Relaxed structures from a DFT study of these cases:
- the reaction C4H12NOSi* + H2O → C4H13NOSi + OH* at a full inhibitor layer of bis(dimethylamino)dimethylsilane (bound by SiMe2(NMe2)2 + H* → SiC4H12N* + C2H7N; 2.3 per nm²) on hydroxylated monoclinic ZrO2(-111), with 4.5 bridging OH per nm²
- the reaction C4H12NSi* + H2O → C4H13NOSi + H* at a full inhibitor layer of bis(dimethylamino)dimethylsilane (bound by SiMe2(NMe2)2 + H* → SiC4H12N* + C2H7N; 2.3 per nm²) on hydroxylated monoclinic ZrO2(-111), with 4.5 bridging OH per nm²
- H2O adsorbed on a full inhibitor layer of bis(dimethylamino)dimethylsilane (bound by SiMe2(NMe2)2 + H* → SiC4H12N* + C2H7N; 2.3 per nm²) on hydroxylated monoclinic ZrO2(-111), with 4.5 bridging OH per nm²

They can include metastable forms and reference structures, such as a clean host or a free molecule. Learned potentials proposed many of the starting structures, and made any amorphous part.

A slab (C12H47N3O79Si3Zr36), relaxed in r2SCAN+rVV10 with the first 45 atoms held:
180
Lattice="11.9703 0 0 -4.9808 11.1149 0 0 0 30" pbc="T T F"
H 0.136 2.003 6.001
H 6.455 5.707 6.001
H 0.808 9.414 6
H 7.439 2.711 6.131
H 1.79 6.416 6.131
H -3.862 10.115 6.135
O -0.314 2.757 6.399
O 6.005 6.461 6.4
O 0.357 10.167 6.4
O 7.946 3.331 6.665
O 2.297 7.037 6.664
O -3.355 10.739 6.665
O 10.665 0.424 7.316
O 5.014 4.129 7.315
O -0.636 7.834 7.316
O 4.149 0.677 7.63
O 8.146 0.699 7.563
Zr 9.684 2.355 7.648
O -1.501 4.382 7.631
O 2.496 4.404 7.561
Zr 4.033 6.059 7.648
O -3.155 8.109 7.562
O 4.819 8.087 7.63
Zr -1.617 9.764 7.648
Zr 3.741 2.632 8.046
Zr -1.91 6.337 8.046
Zr 4.411 10.042 8.046
Zr 6.226 0.108 8.101
Zr 0.575 3.813 8.1
Zr 6.894 7.518 8.101
O 1.751 2.014 8.175
O 8.07 5.719 8.178
O 2.42 9.424 8.178
Zr 0.501 0.4 8.405
Zr 6.821 4.106 8.405
Zr 1.17 7.811 8.405
O 5.89 2.14 8.743
O 0.24 5.845 8.743
O 6.559 9.55 8.743
O -0.659 2.231 9.026
O 5.661 5.936 9.027
O 0.01 9.641 9.027
O 8.57 3.07 9.241
O 2.919 6.775 9.241
O -2.731 10.48 9.241
O 3.795 3.012 9.985
O -1.864 6.702 9.997
O 4.477 10.428 9.976
O 6.675 0.183 10.307
O 1.022 3.89 10.312
O 7.356 7.593 10.32
O 0.248 0.311 10.547
O 6.572 4.031 10.538
O 0.911 7.723 10.542
Zr 5.556 2.035 10.846
Zr 6.236 9.434 10.845
Zr -0.109 5.743 10.868
O 4.918 7.869 11.03
O 4.255 0.472 11.063
O -1.407 4.17 11.071
Zr -0.26 2.324 11.167
Zr 6.048 6.041 11.155
Zr 0.389 9.737 11.167
Zr 8.621 3.543 11.266
Zr 2.971 7.248 11.258
Zr -2.678 10.964 11.269
O 9.748 1.726 11.432
O 4.094 5.444 11.413
O -1.572 9.146 11.391
Zr 8.426 0.157 11.551
Zr 2.773 3.864 11.571
Zr -2.853 7.564 11.609
O 1.819 1.869 11.885
O 8.111 5.563 11.913
O 2.462 9.272 11.866
O 7.296 1.997 12.066
O 1.652 5.69 12.08
O -3.993 9.391 12.099
O 4.581 2.994 12.426
O 5.175 10.266 12.416
O -1.077 6.682 12.469
O -0.188 2.805 13.16
O 6.111 6.521 13.193
O 0.403 10.09 13.198
O 8.906 3.631 13.486
O 3.279 7.328 13.461
O -2.295 11.063 13.455
O 8.109 0.055 13.646
O 2.47 3.737 13.685
O -3.192 7.473 13.73
O 0.189 0.209 13.989
Zr 7.837 5.471 14.046
Zr 2.18 9.172 13.997
Zr 1.53 1.738 14.052
Zr 7.694 2.014 14.326
Zr 2.064 5.729 14.31
Zr -3.575 9.519 14.301
Zr 5.246 10.731 14.342
Zr 4.566 3.288 14.38
O 5.695 1.467 14.484
O 6.591 3.881 14.52
O 0.077 5.143 14.507
Zr -1.075 7.009 14.482
O 0.963 7.576 14.492
Zr -1.273 3.581 14.7
Zr 5.034 7.31 14.749
O 9.819 1.617 14.811
O 6.479 8.948 14.819
Zr -0.615 10.979 14.822
O 4.133 5.353 14.864
O -1.539 9.002 14.975
O 4 9.156 15.042
O -2.362 5.44 15.138
O 3.32 1.783 15.166
O 1.273 10.197 15.646
O 0.457 2.657 15.728
O 6.762 6.363 15.759
O -3.348 10.678 16.042
H 1.785 10.933 16.025
H 1 3.335 16.154
H 7.285 7.027 16.22
O 7.686 1.589 16.366
O 1.969 5.517 16.435
H 0.474 6.247 16.714
O -0.422 6.693 16.771
H 11.136 0.646 16.851
H 5.41 4.63 16.938
H 2.109 8.116 16.949
H 4.826 10.557 16.862
H 4.103 3.422 16.971
H 7.819 4.224 17.059
H -1.027 6.006 17.074
N 9.703 3.281 17.3
N 4.004 7.207 17.257
H -2.522 7.97 17.34
H 3.405 9.24 17.304
N -0.933 10.785 17.343
C 10.216 0.334 17.353
Si 8.9 1.672 17.431
H 5.411 1.287 17.489
C 4.514 4.304 17.47
H 9.119 5.32 17.48
Si 3.195 5.625 17.5
C 3.007 8.259 17.549
H -0.22 8.798 17.542
Si -2.692 10.438 17.488
H 3.697 1.725 17.594
C 8.721 4.321 17.666
C 4.434 0.985 17.883
H 5.653 8.368 17.868
H -0.419 2.57 18.036
H 5.882 6.617 18.041
C -2.969 8.674 18.044
C -0.108 9.766 18.021
H 0.94 10.057 17.972
H -0.57 4.321 18.055
C 5.161 7.427 18.14
H 7.92 8.503 18.073
C -1.117 3.384 18.214
H 1.528 1.497 18.414
H 5.502 11.109 18.358
H 4.796 3.974 18.474
H 2.728 8.246 18.611
H 8.444 4.252 18.726
C 1.591 0.472 18.785
H 4.501 0.962 18.979
H -2.576 8.452 19.038
H 0.586 0.157 19.07
C 8.125 1.531 19.134
H -0.388 9.687 19.081
C 2.41 5.582 19.202
H 4.855 7.509 19.193
H 7.753 0.509 19.261
H 7.271 2.201 19.256
H -1.43 3.37 19.267
H 1.544 6.242 19.28
H 2.064 4.562 19.401
H 2.204 0.477 19.691
H 8.831 1.718 19.948
H 3.11 5.84 20.002

A slab (C12H47N3O79Si3Zr36), relaxed in r2SCAN+rVV10 with the first 45 atoms held:
180
Lattice="11.9703 0 0 -4.9808 11.1149 0 0 0 30" pbc="T T F"
H 0.136 2.003 6.001
H 6.455 5.707 6.001
H 0.808 9.414 6
H 7.439 2.711 6.131
H 1.79 6.416 6.131
H -3.862 10.115 6.135
O -0.314 2.757 6.399
O 6.005 6.461 6.4
O 0.357 10.167 6.4
O 7.946 3.331 6.665
O 2.297 7.037 6.664
O -3.355 10.739 6.665
O 10.665 0.424 7.316
O 5.014 4.129 7.315
O -0.636 7.834 7.316
O 4.149 0.677 7.63
O 8.146 0.699 7.563
Zr 9.684 2.355 7.648
O -1.501 4.382 7.631
O 2.496 4.404 7.561
Zr 4.033 6.059 7.648
O -3.155 8.109 7.562
O 4.819 8.087 7.63
Zr -1.617 9.764 7.648
Zr 3.741 2.632 8.046
Zr -1.91 6.337 8.046
Zr 4.411 10.042 8.046
Zr 6.226 0.108 8.101
Zr 0.575 3.813 8.1
Zr 6.894 7.518 8.101
O 1.751 2.014 8.175
O 8.07 5.719 8.178
O 2.42 9.424 8.178
Zr 0.501 0.4 8.405
Zr 6.821 4.106 8.405
Zr 1.17 7.811 8.405
O 5.89 2.14 8.743
O 0.24 5.845 8.743
O 6.559 9.55 8.743
O -0.659 2.231 9.026
O 5.661 5.936 9.027
O 0.01 9.641 9.027
O 8.57 3.07 9.241
O 2.919 6.775 9.241
O -2.731 10.48 9.241
O 3.795 3.011 9.984
O -1.863 6.705 9.998
O 4.475 10.425 9.977
O 6.673 0.181 10.305
O 1.023 3.891 10.313
O 7.357 7.592 10.32
O 0.248 0.311 10.547
O 6.572 4.03 10.539
O 0.912 7.724 10.541
Zr 5.556 2.032 10.846
Zr 6.238 9.435 10.846
Zr -0.111 5.745 10.87
O 4.919 7.871 11.033
O 4.253 0.47 11.069
O -1.408 4.171 11.068
Zr -0.263 2.327 11.166
Zr 6.051 6.042 11.153
Zr 0.391 9.737 11.164
Zr 8.62 3.54 11.267
Zr 2.972 7.248 11.256
Zr -2.68 10.955 11.27
O 9.747 1.726 11.423
O 4.094 5.443 11.408
O -1.569 9.145 11.393
Zr 8.427 0.158 11.551
Zr 2.775 3.867 11.567
Zr -2.853 7.566 11.614
O 1.821 1.863 11.883
O 8.116 5.564 11.909
O 2.463 9.272 11.866
O 7.293 1.99 12.064
O 1.653 5.692 12.081
O -3.995 9.391 12.098
O 4.58 2.989 12.427
O 5.185 10.283 12.418
O -1.075 6.682 12.473
O -0.194 2.804 13.16
O 6.111 6.513 13.185
O 0.408 10.1 13.196
O 8.902 3.615 13.479
O 3.289 7.33 13.458
O -2.306 11.043 13.476
O 8.107 0.052 13.648
O 2.472 3.742 13.679
O -3.187 7.48 13.736
Zr 1.525 1.749 14.032
Zr 7.832 5.46 14.035
Zr 2.186 9.168 13.996
O 0.203 0.205 14.056
Zr 7.699 2.011 14.332
Zr 2.073 5.731 14.308
Zr -3.574 9.507 14.331
Zr 5.245 10.727 14.348
Zr 4.565 3.284 14.38
O 5.695 1.463 14.501
O 6.587 3.872 14.509
O 0.087 5.147 14.536
Zr -1.074 6.992 14.491
O 0.97 7.576 14.471
Zr -1.278 3.585 14.723
Zr 5.04 7.312 14.744
O 9.819 1.613 14.809
O 6.462 8.929 14.781
Zr -0.605 10.976 14.809
O 4.138 5.346 14.86
O -1.515 8.992 15.006
O -2.366 5.427 15.089
O 3.994 9.158 15.051
O 3.308 1.768 15.153
O 0.472 2.652 15.714
O 6.764 6.354 15.748
O 1.267 10.182 15.659
H 1.785 10.918 16.03
H 1.005 3.326 16.158
H 7.296 6.993 16.234
O -3.427 10.497 16.162
O 7.698 1.603 16.374
O 2.001 5.532 16.44
H 0.506 6.195 16.716
O -0.41 6.602 16.773
H 11.156 0.658 16.853
H 5.441 4.617 16.919
H 2.169 8.134 16.938
H 4.843 10.575 16.89
H 4.129 3.413 16.976
H 7.887 4.3 17.004
N 9.749 3.305 17.243
N 4.047 7.208 17.261
H -2.505 7.775 17.251
H 3.462 9.245 17.332
C 10.235 0.362 17.364
Si 8.929 1.71 17.421
H 9.246 5.348 17.426
H -0.336 7.361 17.359
N -0.974 10.81 17.381
H 5.162 1.454 17.538
H 3.406 1.703 17.54
C 4.549 4.299 17.461
Si 3.236 5.625 17.496
H 0.105 9.01 17.541
C 8.792 4.375 17.607
C 3.056 8.262 17.557
Si -2.683 10.252 17.558
C 4.205 1.062 17.898
H 5.721 8.348 17.854
H -0.356 2.618 17.976
H -0.553 4.381 17.968
H 5.915 6.595 18.048
C -1.06 3.429 18.149
C 5.211 7.421 18.139
C -2.777 8.451 18.063
C -0.014 9.944 18.081
H 0.968 10.418 18.098
H 8.147 8.252 18.321
H 10.508 0.044 18.374
H 4.838 3.977 18.466
H 2.763 8.236 18.616
H 1.354 1.157 18.685
H 8.513 4.304 18.667
H -2.186 8.185 18.942
C 1.534 0.116 18.956
H 4.218 1.081 18.995
C 8.169 1.619 19.136
H -0.319 9.755 19.12
H 7.3 2.273 19.233
H -1.374 3.416 19.202
C 2.463 5.572 19.205
H 4.908 7.519 19.191
H -4.407 10.788 19.228
H 7.826 0.594 19.31
H 1.597 6.231 19.304
H 2.114 4.552 19.397
H 2.163 0.103 19.851
H 8.874 1.859 19.936
H 3.172 5.821 19.999

A slab (C12H45N3O78Si3Zr36), relaxed in r2SCAN+rVV10 with the first 45 atoms held:
177
Lattice="11.9703 0 0 -4.9808 11.1149 0 0 0 30" pbc="T T F"
H 0.136 2.003 6.001
H 6.455 5.707 6.001
H 0.808 9.414 6
H 7.439 2.711 6.131
H 1.79 6.416 6.131
H -3.862 10.115 6.135
O -0.314 2.757 6.399
O 6.005 6.461 6.4
O 0.357 10.167 6.4
O 7.946 3.331 6.665
O 2.297 7.037 6.664
O -3.355 10.739 6.665
O 10.665 0.424 7.316
O 5.014 4.129 7.315
O -0.636 7.834 7.316
O 4.149 0.677 7.63
O 8.146 0.699 7.563
Zr 9.684 2.355 7.648
O -1.501 4.382 7.631
O 2.496 4.404 7.561
Zr 4.033 6.059 7.648
O -3.155 8.109 7.562
O 4.819 8.087 7.63
Zr -1.617 9.764 7.648
Zr 3.741 2.632 8.046
Zr -1.91 6.337 8.046
Zr 4.411 10.042 8.046
Zr 6.226 0.108 8.101
Zr 0.575 3.813 8.1
Zr 6.894 7.518 8.101
O 1.751 2.014 8.175
O 8.07 5.719 8.178
O 2.42 9.424 8.178
Zr 0.501 0.4 8.405
Zr 6.821 4.106 8.405
Zr 1.17 7.811 8.405
O 5.89 2.14 8.743
O 0.24 5.845 8.743
O 6.559 9.55 8.743
O -0.659 2.231 9.026
O 5.661 5.936 9.027
O 0.01 9.641 9.027
O 8.57 3.07 9.241
O 2.919 6.775 9.241
O -2.731 10.48 9.241
O 3.792 3.009 9.987
O -1.86 6.7 9.99
O 4.473 10.43 9.977
O 6.674 0.18 10.312
O 1.027 3.886 10.309
O 7.348 7.593 10.312
O 0.248 0.316 10.546
O 6.571 4.029 10.538
O 0.913 7.721 10.541
Zr 5.555 2.036 10.848
Zr -0.091 5.731 10.848
Zr 6.226 9.438 10.844
O 4.913 7.869 11.036
O 4.259 0.469 11.073
O -1.403 4.172 11.068
Zr -0.26 2.326 11.18
Zr 6.044 6.038 11.154
Zr 0.389 9.736 11.169
Zr 8.624 3.542 11.265
Zr 2.966 7.242 11.269
Zr -2.68 10.969 11.27
O 9.751 1.726 11.438
O 4.092 5.443 11.415
O -1.574 9.146 11.386
Zr 8.424 0.155 11.559
Zr 2.772 3.865 11.584
Zr -2.871 7.575 11.576
O 1.818 1.87 11.894
O 8.118 5.562 11.898
O 2.46 9.267 11.879
O 7.301 1.997 12.067
O 1.643 5.684 12.087
O -3.998 9.4 12.082
O 4.579 2.989 12.427
O -1.065 6.696 12.434
O 5.174 10.269 12.418
O -0.185 2.83 13.172
O 6.127 6.531 13.18
O 0.396 10.055 13.211
O 8.924 3.641 13.496
O 3.258 7.319 13.483
O -2.29 11.051 13.459
O 8.108 0.049 13.654
O 2.473 3.737 13.696
O -3.188 7.483 13.682
O 0.192 0.212 13.987
Zr 7.844 5.476 14.032
Zr 2.184 9.161 14.016
Zr 1.533 1.742 14.063
Zr 7.704 2.016 14.33
Zr -3.574 9.514 14.291
Zr 5.249 10.731 14.346
Zr 4.574 3.283 14.384
Zr 2.07 5.713 14.381
Zr -1.071 7.007 14.386
O 5.703 1.456 14.485
O 6.603 3.877 14.493
O 0.067 5.179 14.571
O 0.963 7.571 14.587
Zr -1.27 3.594 14.732
Zr 5.044 7.302 14.746
O 9.826 1.615 14.808
O 4.19 5.344 14.821
O 6.484 8.948 14.804
Zr -0.61 10.969 14.826
O -1.539 8.97 14.988
O -2.346 5.493 15.116
O 4.007 9.151 15.052
O 3.328 1.766 15.171
O 0.479 2.671 15.723
O 6.784 6.367 15.739
O 1.289 10.208 15.657
O -3.357 10.646 16.046
H 1.802 10.951 16.02
H 1.02 3.356 16.15
H 7.314 7.008 16.224
O 7.7 1.623 16.373
O 2.094 5.291 16.417
H 11.141 0.642 16.851
H 5.566 4.596 16.854
H 2.103 7.931 16.911
H 4.8 10.583 16.897
H 4.346 3.301 16.967
H 7.857 4.288 16.987
N 9.737 3.329 17.231
N 4.034 7.107 17.223
H -2.582 7.875 17.264
H 3.35 9.112 17.287
N -0.935 10.681 17.333
C 10.217 0.361 17.366
Si 8.928 1.727 17.424
C 4.709 4.23 17.42
H 9.19 5.366 17.404
H -0.232 8.684 17.39
H 5.447 1.143 17.542
Si 3.31 5.472 17.468
C 2.99 8.112 17.518
Si -2.7 10.355 17.479
C 8.761 4.382 17.59
H 3.743 1.62 17.656
H 5.631 8.341 17.838
C 4.462 0.852 17.923
H -0.538 4.424 17.878
C -0.123 9.613 17.948
H 0.927 9.895 17.926
H -0.366 2.668 17.983
H 5.93 6.601 18.024
H 7.892 8.427 18.037
C -2.995 8.578 17.992
C -1.063 3.492 18.118
C 5.177 7.383 18.112
H 10.486 0.04 18.376
H 5.046 3.944 18.422
H 1.505 1.385 18.45
H 2.704 8.074 18.578
H 8.484 4.312 18.65
C 1.597 0.357 18.809
H 4.523 0.791 19.017
H -2.593 8.321 18.975
H -0.417 9.451 18.994
H 0.604 0.018 19.108
C 8.174 1.639 19.138
H -1.367 3.541 19.172
C 2.567 5.388 19.186
H 4.86 7.457 19.161
H 7.807 0.619 19.3
H 7.321 2.31 19.25
H 1.675 6.009 19.283
H 2.264 4.353 19.379
H 2.226 0.364 19.703
H 8.89 1.852 19.936
H 3.27 5.666 19.976

A slab (C8H34N2O78Si2Zr36), relaxed in r2SCAN+rVV10 with the first 45 atoms held:
160
Lattice="11.9703 0 0 -4.9808 11.1149 0 0 0 30" pbc="T T F"
H 0.136 2.003 6.001
H 6.455 5.707 6.001
H 0.808 9.414 6
H 7.439 2.711 6.131
H 1.79 6.416 6.131
H -3.862 10.115 6.135
O -0.314 2.757 6.399
O 6.005 6.461 6.4
O 0.357 10.167 6.4
O 7.946 3.331 6.665
O 2.297 7.037 6.664
O -3.355 10.739 6.665
O 10.665 0.424 7.316
O 5.014 4.129 7.315
O -0.636 7.834 7.316
O 4.149 0.677 7.63
O 8.146 0.699 7.563
Zr 9.684 2.355 7.648
O -1.501 4.382 7.631
O 2.496 4.404 7.561
Zr 4.033 6.059 7.648
O -3.155 8.109 7.562
O 4.819 8.087 7.63
Zr -1.617 9.764 7.648
Zr 3.741 2.632 8.046
Zr -1.91 6.337 8.046
Zr 4.411 10.042 8.046
Zr 6.226 0.108 8.101
Zr 0.575 3.813 8.1
Zr 6.894 7.518 8.101
O 1.751 2.014 8.175
O 8.07 5.719 8.178
O 2.42 9.424 8.178
Zr 0.501 0.4 8.405
Zr 6.821 4.106 8.405
Zr 1.17 7.811 8.405
O 5.89 2.14 8.743
O 0.24 5.845 8.743
O 6.559 9.55 8.743
O -0.659 2.231 9.026
O 5.661 5.936 9.027
O 0.01 9.641 9.027
O 8.57 3.07 9.241
O 2.919 6.775 9.241
O -2.731 10.48 9.241
O 3.789 2.995 9.992
O -1.864 6.7 9.985
O 4.459 10.404 9.992
O 6.675 0.177 10.316
O 1.023 3.878 10.309
O 7.344 7.585 10.306
O 0.25 0.318 10.541
O 6.569 4.015 10.535
O 0.916 7.727 10.539
Zr -0.091 5.731 10.849
Zr 5.552 2.029 10.856
Zr 6.222 9.439 10.854
O 4.253 0.47 11.1
O -1.398 4.169 11.097
Zr 6.056 6.019 11.129
O 4.927 7.875 11.102
Zr -0.268 2.324 11.165
Zr 0.403 9.734 11.168
Zr 8.621 3.531 11.271
Zr 2.96 7.239 11.273
Zr -2.683 10.95 11.271
O 9.735 1.731 11.394
O 4.088 5.441 11.385
O -1.566 9.147 11.394
Zr 8.428 0.154 11.587
Zr 2.776 3.875 11.583
Zr -2.873 7.571 11.573
O 1.808 1.858 11.904
O 8.122 5.549 11.899
O 2.477 9.257 11.903
O 7.298 1.98 12.085
O 1.642 5.688 12.063
O -4.001 9.397 12.069
O 4.593 3.015 12.438
O -1.075 6.697 12.418
O 5.252 10.401 12.439
O -0.229 2.703 13.191
O 6.091 6.385 13.158
O 0.447 10.119 13.187
O 8.905 3.615 13.506
O 3.258 7.302 13.482
O -2.393 11.036 13.503
O 8.109 0.009 13.692
O 2.467 3.757 13.688
O -3.205 7.433 13.671
Zr 1.505 1.752 14.049
Zr 7.837 5.443 14.056
Zr 2.177 9.145 14.061
Zr 7.703 1.991 14.367
Zr 4.568 3.3 14.399
Zr 2.057 5.711 14.422
Zr -1.087 6.988 14.371
Zr -3.588 9.417 14.359
Zr 5.235 10.673 14.405
O 5.699 1.459 14.494
O 0.033 5.154 14.498
O 0.935 7.564 14.521
O 6.381 8.856 14.456
O 0.278 0.151 14.554
O 6.601 3.859 14.57
Zr 5.065 7.253 14.643
O 9.817 1.593 14.821
Zr -1.293 3.567 14.757
O -1.481 9.014 14.806
Zr -0.614 10.991 14.754
O 4.154 5.328 14.954
O 3.312 1.769 15.113
O -2.355 5.456 15.125
O 3.98 9.102 15.154
O 0.496 2.734 15.73
O 6.776 6.459 15.729
O 1.168 10.139 15.72
H 1.037 3.432 16.138
H 7.3 7.181 16.118
H 1.698 10.848 16.125
O 7.689 1.549 16.389
O 1.935 5.46 16.435
O -3.583 9.018 16.388
H 11.079 0.59 16.818
H -0.162 8.086 16.817
H 1.113 5.736 16.852
H 1.536 0.582 16.978
H 7.773 4.204 16.994
H -1.48 6.875 17.005
H 4.783 10.508 17.095
N 9.685 3.294 17.235
N -1.555 10.747 17.215
C 10.212 0.338 17.435
H 2.862 1.67 17.385
H 9.077 5.321 17.378
C -1.04 7.8 17.404
Si -2.36 9.142 17.444
Si 8.899 1.678 17.459
C 2.443 0.684 17.575
C 8.681 4.329 17.585
H 5.111 0.748 17.855
H -0.651 4.446 17.93
H -0.389 2.698 17.976
H 0.324 10.111 17.973
C -1.128 3.481 18.133
C -0.383 10.927 18.101
H 10.582 0.131 18.444
H -0.703 7.55 18.414
H 2.174 0.611 18.636
H 8.418 4.269 18.648
C 8.126 1.614 19.163
H 7.254 2.264 19.248
H -1.437 3.488 19.186
C -3.108 9.079 19.158
H -3.98 9.728 19.248
H -0.69 10.983 19.153
H 7.788 0.589 19.345
H -3.446 8.056 19.348
H -2.399 9.336 19.949
H 8.824 1.866 19.966

A slab (C8H34N2O78Si2Zr36), relaxed in r2SCAN+rVV10 with the first 45 atoms held:
160
Lattice="11.9703 0 0 -4.9808 11.1149 0 0 0 30" pbc="T T F"
H 0.136 2.003 6.001
H 6.455 5.707 6.001
H 0.808 9.414 6
H 7.439 2.71 6.131
H 1.79 6.416 6.131
H -3.862 10.115 6.135
O -0.314 2.757 6.399
O 6.005 6.461 6.4
O 0.357 10.167 6.4
O 7.946 3.331 6.665
O 2.297 7.037 6.664
O -3.355 10.739 6.665
O 10.665 0.424 7.316
O 5.014 4.129 7.315
O -0.636 7.834 7.316
O 4.15 0.677 7.63
O 8.146 0.699 7.563
Zr 9.684 2.355 7.648
O -1.501 4.382 7.631
O 2.496 4.404 7.561
Zr 4.033 6.059 7.648
O -3.154 8.109 7.562
O 4.819 8.087 7.63
Zr -1.617 9.764 7.648
Zr 3.741 2.632 8.046
Zr -1.91 6.337 8.046
Zr 4.411 10.042 8.046
Zr 6.226 0.108 8.101
Zr 0.575 3.813 8.1
Zr 6.894 7.518 8.101
O 1.75 2.014 8.175
O 8.07 5.719 8.178
O 2.42 9.424 8.178
Zr 0.501 0.4 8.405
Zr 6.821 4.106 8.405
Zr 1.17 7.811 8.405
O 5.89 2.14 8.743
O 0.24 5.845 8.743
O 6.559 9.55 8.743
O -0.659 2.231 9.026
O 5.661 5.936 9.027
O 0.01 9.641 9.027
O 8.57 3.07 9.241
O 2.919 6.775 9.241
O -2.731 10.48 9.241
O 3.791 2.989 9.99
O -1.865 6.699 9.987
O 4.457 10.4 9.993
O 6.675 0.175 10.317
O 1.02 3.879 10.307
O 7.343 7.585 10.307
O 0.249 0.317 10.541
O 6.571 4.015 10.535
O 0.916 7.727 10.538
Zr 5.555 2.026 10.855
Zr -0.096 5.733 10.852
Zr 6.222 9.439 10.854
O 4.255 0.471 11.107
O -1.399 4.171 11.103
Zr 6.057 6.017 11.129
O 4.93 7.874 11.112
Zr -0.268 2.323 11.164
Zr 0.402 9.732 11.169
Zr 8.62 3.531 11.273
Zr 2.961 7.238 11.272
Zr -2.684 10.952 11.273
O 9.732 1.73 11.391
O 4.087 5.439 11.376
O -1.569 9.151 11.391
Zr 8.428 0.152 11.588
Zr 2.777 3.873 11.573
Zr -2.871 7.573 11.577
O 1.807 1.859 11.901
O 8.12 5.551 11.902
O 2.475 9.253 11.907
O 7.298 1.977 12.086
O 1.642 5.688 12.062
O -4.001 9.397 12.071
O 4.602 3.022 12.435
O -1.071 6.717 12.421
O 5.25 10.403 12.439
O -0.236 2.691 13.185
O 6.074 6.356 13.164
O 0.44 10.103 13.192
O 8.895 3.614 13.509
O 3.25 7.286 13.48
O -2.398 11.038 13.507
O 8.103 0.004 13.694
O 2.483 3.759 13.668
O -3.211 7.43 13.676
Zr 1.493 1.759 14.055
Zr 7.836 5.441 14.06
Zr 2.17 9.139 14.064
Zr 7.698 1.99 14.367
Zr 4.567 3.301 14.394
O 0.022 5.148 14.431
Zr 2.022 5.693 14.406
Zr -1.091 6.985 14.383
O 6.374 8.852 14.447
Zr -3.593 9.418 14.361
Zr 5.229 10.671 14.404
O 5.691 1.461 14.485
O 0.271 0.149 14.554
O 6.593 3.861 14.583
Zr 5.057 7.251 14.637
O 0.941 7.551 14.567
O 9.81 1.589 14.813
Zr -1.292 3.561 14.764
O -1.487 9.014 14.807
Zr -0.622 10.991 14.754
O 4.124 5.35 15.031
O 3.312 1.78 15.11
O -2.352 5.455 15.128
O 3.972 9.093 15.155
O 0.489 2.75 15.709
O 6.77 6.462 15.731
O 1.165 10.146 15.719
H 1.008 3.501 16.095
H 7.294 7.187 16.115
H 1.695 10.855 16.123
O 7.687 1.553 16.389
O 1.788 5.088 16.368
O -3.598 9.03 16.387
H 11.077 0.582 16.808
H 2.628 5.049 16.835
H -0.179 8.082 16.841
H 1.525 0.6 16.971
H 7.785 4.211 16.992
H -1.499 6.884 17.023
H 4.773 10.506 17.078
N 9.695 3.291 17.222
N -1.568 10.76 17.208
C 10.207 0.331 17.423
H 2.853 1.686 17.368
H 9.097 5.319 17.38
C -1.066 7.813 17.42
Si -2.377 9.156 17.449
Si 8.903 1.681 17.453
C 2.433 0.701 17.565
C 8.697 4.328 17.581
H 5.104 0.756 17.845
H -0.599 4.421 17.869
H -0.387 2.673 17.969
H 0.308 10.119 17.969
C -1.105 3.479 18.108
C -0.395 10.939 18.094
H 10.576 0.116 18.43
H -0.735 7.559 18.431
H 2.166 0.634 18.627
H 8.438 4.263 18.644
H -0.703 10.999 19.146
C 8.14 1.619 19.161
H -1.412 3.52 19.161
C -3.136 9.117 19.158
H -4.008 9.769 19.236
H 7.803 0.594 19.348
H 7.268 2.269 19.25
H -3.476 8.096 19.359
H 8.843 1.875 19.958
H -2.432 9.382 19.95
